Relaxed crystal structures

Cu2SiTeS2 (Imm2), relaxed in r2SCAN+rVV10:
{"group": "Imm2", "cell": {"a": 3.87, "b": 11.191, "c": 5.503}, "sites": [["Cu", "4d", 0, 0.317, 0], ["Si", "2a", 0, 0, 0.0913], ["Te", "2b", 0, 0.5, 0.2894], ["S", "4d", 0, 0.1654, 0.2811]]}

Cu2SnSeS2 (Imm2), relaxed in r2SCAN+rVV10:
{"group": "Imm2", "cell": {"a": 3.926, "b": 11.621, "c": 5.45}, "sites": [["Cu", "4d", 0, 0.3192, 0], ["Sn", "2a", 0, 0, 0.0559], ["Se", "2b", 0, 0.5, 0.2407], ["S", "4d", 0, 0.1775, 0.2883]]}

Cu2SiS3 (Imm2), relaxed in r2SCAN+rVV10:
{"group": "Imm2", "cell": {"a": 3.62, "b": 10.878, "c": 5.254}, "sites": [["Cu", "4d", 0, 0.337, 0], ["Si", "2a", 0, 0, 0.0314], ["S", "2b", 0, 0.5, 0.2744], ["S", "4d", 0, 0.1633, 0.2421]]}

Cu2SnSeS2 (Imm2), relaxed in PBEsol:
{"group": "Imm2", "cell": {"a": 3.91, "b": 11.595, "c": 5.429}, "sites": [["Cu", "4d", 0, 0.3199, 0], ["Sn", "2a", 0, 0, 0.0559], ["Se", "2b", 0, 0.5, 0.235], ["S", "4d", 0, 0.1793, 0.2896]]}
